Relaxed structures from a DFT study of EtCOOH adsorbed on fluorinated α-Al2O3(0001), with 15.3 bridging F per nm²

They can include metastable forms and reference structures, such as a clean host or a free molecule. Learned potentials proposed many of the starting structures, and made any amorphous part.

A slab (Al42C3F42H6O44), relaxed in r2SCAN+rVV10 with the first 28 atoms held:
137
Lattice="12.5758 0 0 -6.2879 10.891 0 0 0 27" pbc="T T F"
F 10.91 0.639 5
F 1.387 1.123 5.001
F 3.873 1.349 5.001
F 6.419 2.195 5.001
F 9.472 2.679 5
F -0.618 2.905 5
F 1.928 3.751 5
F 4.981 4.235 5
F 7.466 4.461 5
F -2.563 5.307 5
F 0.489 5.791 5
F 2.975 6.017 5
F 5.521 6.863 5
F -4.002 7.347 5
F -1.516 7.573 5
F 1.03 8.419 5.001
F 4.082 8.903 5
F 6.568 9.129 5
F -3.462 9.975 5
F -0.409 10.459 5
F 2.077 10.684 5
Al 5.391 1.038 5.824
Al 0.899 2.593 5.824
Al 8.984 4.149 5.824
Al 4.492 5.705 5.824
Al 0.001 7.261 5.824
Al -4.49 8.817 5.824
Al 3.594 10.373 5.824
Al 2.696 0.518 6.153
Al 10.78 2.075 6.152
Al 6.289 3.631 6.152
Al 1.796 5.186 6.152
Al -2.693 6.742 6.153
Al 5.391 8.298 6.152
Al 0.899 9.854 6.152
O 4.28 0.076 7.066
O 6.778 0.556 7.065
O 9.604 0.923 7.065
O -0.212 1.632 7.065
O 2.287 2.111 7.065
O 5.114 2.48 7.066
O 7.872 3.188 7.065
O 10.371 3.668 7.066
O 0.622 4.036 7.066
O 3.382 4.744 7.064
O 5.88 5.224 7.066
O 8.707 5.592 7.066
O -1.109 6.299 7.067
O 1.389 6.779 7.066
O 4.215 7.147 7.066
O 6.975 7.856 7.066
O -3.103 8.336 7.065
O -0.276 8.704 7.066
O 2.483 9.411 7.066
O 4.981 9.89 7.065
O -4.768 10.259 7.066
Al 0 0 7.88
Al 8.085 1.557 7.878
Al 3.594 3.112 7.878
Al -0.898 4.668 7.889
Al 7.188 6.225 7.881
Al 2.695 7.779 7.88
Al -1.795 9.335 7.882
Al 5.39 1.036 8.425
Al 0.899 2.594 8.425
Al 8.985 4.151 8.425
Al 4.494 5.706 8.424
Al -0.001 7.26 8.427
Al -4.49 8.817 8.426
Al 3.592 10.37 8.424
O 8.361 0.111 9.241
O 11.188 0.481 9.238
O 1.112 0.963 9.242
O 3.87 1.668 9.242
O 6.696 2.038 9.241
O 9.194 2.514 9.236
O -0.62 3.226 9.241
O 2.21 3.594 9.237
O 4.707 4.074 9.241
O 7.464 4.78 9.241
O -2.286 5.149 9.243
O 0.214 5.628 9.244
O 2.974 6.335 9.24
O 5.799 6.706 9.242
O 8.299 7.185 9.241
O -1.521 7.895 9.239
O 1.307 8.26 9.242
O 3.807 8.74 9.242
O 6.565 9.448 9.242
O -3.185 9.82 9.241
O -0.684 10.297 9.242
Al 10.779 2.074 10.146
Al 2.695 0.519 10.164
Al 6.29 3.632 10.161
Al 1.799 5.186 10.154
Al -2.693 6.743 10.165
Al 5.39 8.298 10.162
Al 0.898 9.852 10.163
Al 0.002 0.001 10.475
Al 8.084 1.554 10.472
Al 3.597 3.111 10.47
Al -0.899 4.672 10.496
Al 7.189 6.224 10.477
Al 2.695 7.778 10.476
Al -1.797 9.335 10.477
F 7.058 0.401 11.312
F 9.599 1.239 11.307
F -0.491 1.47 11.305
F 2.566 1.962 11.312
F 5.11 2.799 11.31
F 7.601 3.023 11.308
F -1.942 3.503 11.293
F 0.631 4.336 11.297
F 3.108 4.575 11.313
F 6.16 5.068 11.311
F 8.702 5.908 11.31
F -1.38 6.151 11.3
F 1.669 6.618 11.309
F 4.21 7.466 11.311
F 6.7 7.693 11.311
F -2.831 8.184 11.307
F -0.282 9.023 11.31
F 2.209 9.246 11.311
F 5.259 9.739 11.311
F -4.773 10.582 11.312
F -2.282 10.806 11.31
H 9.132 3.457 13.466
H 10.803 1.546 13.668
H 1.098 3.429 13.684
O -0.895 4.517 13.785
O 0.471 2.746 13.964
C -0.741 3.343 14.02
C 10.754 2.368 14.387
C 9.376 3.002 14.425
H 8.618 2.253 14.657
H 9.328 3.787 15.179
H 11.027 1.924 15.35

A slab (Al42C3F42H6O44), relaxed in r2SCAN+rVV10 with the first 28 atoms held:
137
Lattice="12.5758 0 0 -6.2879 10.891 0 0 0 27" pbc="T T F"
F 10.91 0.639 5
F 1.387 1.123 5.001
F 3.873 1.349 5.001
F 6.419 2.195 5.001
F 9.472 2.679 5
F -0.618 2.905 5
F 1.928 3.751 5
F 4.981 4.235 5
F 7.466 4.461 5
F -2.563 5.307 5
F 0.489 5.791 5
F 2.975 6.017 5
F 5.521 6.863 5
F -4.002 7.347 5
F -1.516 7.573 5
F 1.03 8.419 5.001
F 4.082 8.903 5
F 6.568 9.129 5
F -3.462 9.975 5
F -0.409 10.459 5
F 2.077 10.684 5
Al 5.391 1.038 5.824
Al 0.899 2.593 5.824
Al 8.984 4.149 5.824
Al 4.492 5.705 5.824
Al 0.001 7.261 5.824
Al -4.49 8.817 5.824
Al 3.594 10.373 5.824
Al 2.695 0.518 6.154
Al 10.781 2.074 6.152
Al 6.289 3.631 6.152
Al 1.797 5.186 6.152
Al -2.694 6.743 6.152
Al 5.391 8.299 6.152
Al 0.899 9.854 6.152
O 4.281 0.076 7.066
O 6.779 0.556 7.066
O 9.604 0.924 7.065
O -0.212 1.632 7.067
O 2.287 2.112 7.066
O 5.114 2.48 7.066
O 7.872 3.188 7.065
O 10.371 3.668 7.065
O 0.622 4.036 7.064
O 3.382 4.743 7.066
O 5.88 5.224 7.066
O 8.706 5.592 7.066
O -1.11 6.3 7.065
O 1.389 6.779 7.065
O 4.215 7.147 7.064
O 6.974 7.856 7.066
O -3.103 8.335 7.065
O -0.276 8.703 7.066
O 2.483 9.412 7.065
O 4.982 9.891 7.067
O -4.768 10.259 7.067
Al 0.001 0 7.889
Al 8.085 1.556 7.88
Al 3.594 3.111 7.882
Al -0.897 4.668 7.878
Al 7.186 6.224 7.88
Al 2.696 7.78 7.877
Al -1.796 9.335 7.882
Al 5.39 1.037 8.426
Al 0.9 2.591 8.425
Al 8.982 4.151 8.424
Al 4.491 5.703 8.424
Al 0 7.261 8.425
Al -4.491 8.819 8.427
Al 3.595 10.372 8.425
O 8.363 0.112 9.242
O 11.189 0.481 9.241
O 1.111 0.961 9.244
O 3.87 1.669 9.242
O 6.698 2.038 9.242
O 9.196 2.518 9.239
O -0.622 3.228 9.237
O 2.205 3.594 9.242
O 4.705 4.072 9.242
O 7.463 4.781 9.242
O -2.287 5.152 9.242
O 0.214 5.629 9.241
O 2.971 6.334 9.241
O 5.797 6.704 9.24
O 8.297 7.185 9.242
O -1.519 7.891 9.242
O 1.307 8.262 9.242
O 3.805 8.736 9.237
O 6.565 9.448 9.244
O -3.181 9.817 9.239
O -0.682 10.296 9.242
Al 10.78 2.076 10.148
Al 2.695 0.517 10.166
Al 6.289 3.631 10.163
Al 1.797 5.184 10.161
Al -2.695 6.744 10.163
Al 5.389 8.297 10.154
Al 0.9 9.854 10.164
Al 0.005 -0.001 10.497
Al 8.085 1.555 10.475
Al 3.593 3.11 10.477
Al -0.899 4.67 10.473
Al 7.186 6.225 10.476
Al 2.693 7.776 10.47
Al -1.795 9.336 10.477
F 7.06 0.4 11.312
F 9.604 1.247 11.306
F -0.486 1.486 11.295
F 2.564 1.957 11.311
F 5.11 2.799 11.311
F 7.602 3.024 11.311
F -1.928 3.514 11.308
F 0.615 4.353 11.309
F 3.107 4.579 11.311
F 6.159 5.069 11.312
F 8.7 5.911 11.312
F -1.384 6.135 11.312
F 1.666 6.623 11.31
F 4.205 7.468 11.314
F 6.694 7.693 11.309
F -2.823 8.18 11.31
F -0.279 9.02 11.31
F 2.214 9.244 11.312
F 5.236 9.733 11.296
F -4.762 10.567 11.301
F -2.275 10.807 11.308
H 0.159 2.797 13.495
H 10.257 2.26 13.688
H 4.22 9.726 13.668
O 12.427 0.049 13.785
C 11.325 0.482 14.023
O 3.928 10.603 13.959
C 10.997 1.896 14.406
C -0.355 2.791 14.455
H -0.641 3.814 14.702
H 0.355 2.441 15.204
H 10.474 1.863 15.366

A slab (Al42C3F42H6O44), relaxed in r2SCAN+rVV10 with the first 28 atoms held:
137
Lattice="12.5758 0 0 -6.2879 10.891 0 0 0 27" pbc="T T F"
F 10.91 0.639 5
F 1.387 1.123 5.001
F 3.873 1.349 5.001
F 6.419 2.195 5.001
F 9.472 2.679 5
F -0.618 2.905 5
F 1.928 3.751 5
F 4.981 4.235 5
F 7.466 4.461 5
F -2.563 5.307 5
F 0.489 5.791 5
F 2.975 6.017 5
F 5.521 6.863 5
F -4.002 7.347 5
F -1.516 7.573 5
F 1.03 8.419 5.001
F 4.082 8.903 5
F 6.568 9.129 5
F -3.462 9.975 5
F -0.409 10.459 5
F 2.077 10.684 5
Al 5.391 1.038 5.824
Al 0.899 2.593 5.824
Al 8.984 4.149 5.824
Al 4.492 5.705 5.824
Al 0.001 7.261 5.824
Al -4.49 8.817 5.824
Al 3.594 10.373 5.824
Al 2.696 0.519 6.153
Al 10.78 2.074 6.152
Al 6.288 3.63 6.153
Al 1.798 5.186 6.152
Al -2.694 6.743 6.152
Al 5.39 8.298 6.152
Al 0.899 9.854 6.153
O 4.28 0.076 7.066
O 6.779 0.556 7.066
O 9.605 0.924 7.066
O -0.212 1.632 7.066
O 2.286 2.112 7.066
O 5.113 2.48 7.067
O 7.874 3.188 7.066
O 10.372 3.668 7.066
O 0.622 4.036 7.065
O 3.381 4.744 7.066
O 5.88 5.224 7.065
O 8.707 5.592 7.065
O -1.11 6.3 7.066
O 1.388 6.78 7.066
O 4.215 7.148 7.065
O 6.975 7.856 7.065
O -3.102 8.336 7.066
O -0.276 8.703 7.066
O 2.483 9.412 7.066
O 4.982 9.891 7.066
O -4.767 10.259 7.066
Al 0.001 0 7.881
Al 8.085 1.556 7.882
Al 3.594 3.112 7.887
Al -0.897 4.668 7.879
Al 7.187 6.224 7.878
Al 2.696 7.78 7.882
Al -1.796 9.336 7.882
Al 5.39 1.038 8.427
Al 0.9 2.592 8.425
Al 8.983 4.148 8.426
Al 4.492 5.705 8.425
Al 0.001 7.263 8.425
Al -4.489 8.817 8.425
Al 3.593 10.373 8.426
O 8.363 0.113 9.243
O 11.189 0.482 9.243
O 1.112 0.96 9.242
O 3.869 1.669 9.242
O 6.7 2.038 9.239
O 9.199 2.517 9.242
O -0.62 3.224 9.243
O 2.205 3.593 9.242
O 4.704 4.075 9.242
O 7.463 4.78 9.241
O -2.286 5.15 9.242
O 0.213 5.629 9.239
O 2.972 6.338 9.24
O 5.8 6.708 9.238
O 8.3 7.185 9.241
O -1.519 7.892 9.243
O 1.308 8.261 9.243
O 3.807 8.741 9.242
O 6.566 9.447 9.241
O -3.184 9.818 9.242
O -0.683 10.296 9.242
Al 1.796 5.186 10.148
Al 2.696 0.52 10.165
Al 10.78 2.074 10.163
Al 6.287 3.628 10.162
Al -2.693 6.743 10.163
Al 5.391 8.299 10.156
Al 0.9 9.855 10.165
Al 0.002 0 10.476
Al 8.085 1.558 10.478
Al 3.598 3.11 10.49
Al -0.899 4.667 10.474
Al 7.188 6.223 10.47
Al 2.697 7.779 10.48
Al -1.795 9.337 10.477
F 7.058 0.402 11.31
F 9.6 1.244 11.312
F -0.485 1.468 11.312
F 2.561 1.957 11.31
F 5.12 2.786 11.295
F 7.605 3.031 11.308
F -1.924 3.513 11.312
F 0.617 4.359 11.313
F 3.102 4.59 11.3
F 6.151 5.075 11.305
F 8.7 5.91 11.312
F -1.383 6.135 11.312
F 1.662 6.622 11.308
F 4.217 7.463 11.306
F 6.704 7.691 11.31
F -2.824 8.18 11.312
F -0.281 9.021 11.311
F 2.211 9.247 11.313
F 5.263 9.733 11.311
F -4.773 10.576 11.31
F -2.282 10.804 11.311
H 5.704 6.866 13.538
H 7.094 4.718 13.666
H 2.579 5.411 13.664
O 4.417 4.084 13.862
O 3.288 6.024 13.907
C 4.414 5.28 14.017
C 5.606 6.134 14.344
C 6.876 5.327 14.542
H 7.723 5.989 14.727
H 5.356 6.722 15.232
H 6.777 4.649 15.39

A slab (Al42C3F42H6O44), relaxed in r2SCAN+rVV10 with the first 28 atoms held:
137
Lattice="12.5758 0 0 -6.2879 10.891 0 0 0 27" pbc="T T F"
F 10.91 0.639 5
F 1.387 1.123 5.001
F 3.873 1.349 5.001
F 6.419 2.195 5.001
F 9.472 2.679 5
F -0.618 2.905 5
F 1.928 3.751 5
F 4.981 4.235 5
F 7.466 4.461 5
F -2.563 5.307 5
F 0.489 5.791 5
F 2.975 6.017 5
F 5.521 6.863 5
F -4.002 7.347 5
F -1.516 7.573 5
F 1.03 8.419 5.001
F 4.082 8.903 5
F 6.568 9.129 5
F -3.462 9.975 5
F -0.409 10.459 5
F 2.077 10.684 5
Al 5.391 1.038 5.824
Al 0.899 2.593 5.824
Al 8.984 4.149 5.824
Al 4.492 5.705 5.824
Al 0.001 7.261 5.824
Al -4.49 8.817 5.824
Al 3.594 10.373 5.824
Al 2.696 0.519 6.153
Al 10.78 2.075 6.152
Al 6.289 3.632 6.152
Al 1.797 5.186 6.152
Al -2.694 6.742 6.153
Al 5.391 8.298 6.152
Al 0.899 9.854 6.152
O 4.28 0.076 7.066
O 6.778 0.555 7.065
O 9.605 0.924 7.065
O -0.212 1.632 7.066
O 2.287 2.112 7.066
O 5.113 2.48 7.065
O 7.873 3.188 7.065
O 10.372 3.668 7.066
O 0.622 4.036 7.066
O 3.381 4.744 7.065
O 5.88 5.224 7.066
O 8.707 5.592 7.066
O -1.109 6.3 7.066
O 1.389 6.78 7.065
O 4.215 7.148 7.065
O 6.975 7.856 7.066
O -3.103 8.335 7.066
O -0.276 8.704 7.066
O 2.483 9.412 7.066
O 4.981 9.892 7.066
O -4.767 10.26 7.065
Al 0.002 0 7.881
Al 8.085 1.556 7.878
Al 3.594 3.112 7.881
Al -0.898 4.668 7.88
Al 7.187 6.224 7.888
Al 2.695 7.779 7.879
Al -1.796 9.335 7.882
Al 5.388 1.036 8.424
Al 0.899 2.594 8.426
Al 8.985 4.151 8.425
Al 4.493 5.706 8.424
Al 0 7.261 8.425
Al -4.491 8.816 8.426
Al 3.595 10.373 8.426
O 8.362 0.112 9.242
O 11.187 0.485 9.242
O 1.112 0.963 9.242
O 3.87 1.668 9.242
O 6.698 2.037 9.238
O 9.197 2.518 9.241
O -0.621 3.225 9.242
O 2.205 3.594 9.243
O 4.703 4.071 9.236
O 7.465 4.781 9.24
O -2.283 5.15 9.24
O 0.216 5.63 9.242
O 2.972 6.337 9.241
O 5.797 6.706 9.242
O 8.299 7.185 9.243
O -1.519 7.892 9.242
O 1.307 8.262 9.242
O 3.808 8.74 9.243
O 6.564 9.452 9.238
O -3.184 9.818 9.242
O -0.684 10.297 9.242
Al 6.288 3.63 10.146
Al 2.695 0.519 10.164
Al 10.781 2.076 10.162
Al 1.798 5.186 10.161
Al -2.695 6.742 10.164
Al 5.393 8.3 10.161
Al 0.898 9.854 10.163
Al 0 0.001 10.477
Al 8.086 1.556 10.471
Al 3.594 3.112 10.478
Al -0.896 4.669 10.476
Al 7.188 6.229 10.492
Al 2.695 7.781 10.472
Al -1.798 9.334 10.477
F 7.058 0.404 11.312
F 9.598 1.247 11.313
F -0.487 1.47 11.311
F 2.566 1.958 11.312
F 5.113 2.796 11.306
F 7.597 3.026 11.305
F -1.927 3.515 11.311
F 0.619 4.356 11.311
F 3.111 4.584 11.309
F 6.142 5.061 11.288
F 8.707 5.899 11.304
F -1.38 6.137 11.31
F 1.672 6.625 11.313
F 4.207 7.464 11.318
F 6.702 7.71 11.295
F -2.824 8.179 11.31
F -0.281 9.024 11.311
F 2.209 9.247 11.311
F 5.253 9.739 11.306
F -4.774 10.579 11.31
F -2.282 10.804 11.311
H 8.728 4.207 13.447
H 6.45 3.116 13.735
H 4.536 5.954 13.727
O 6.796 6.204 13.829
O 4.859 5.085 14.009
C 6.207 5.178 14.065
C 6.836 3.866 14.432
C 8.352 3.92 14.429
H 8.769 2.945 14.686
H 8.716 4.653 15.148
H 6.441 3.578 15.412

The free adsorbate (C3H6O2), relaxed in r2SCAN+rVV10:
11
C3H6O2
C -1.468 0.06 0.195
C -0.091 -0.577 0.137
C 0.989 0.4 -0.229
O 0.838 1.571 -0.465
O 2.206 -0.198 -0.268
H -2.22 -0.683 0.461
H -1.496 0.861 0.933
H -1.736 0.495 -0.768
H 0.188 -1.028 1.094
H -0.049 -1.396 -0.588
H 2.839 0.495 -0.501
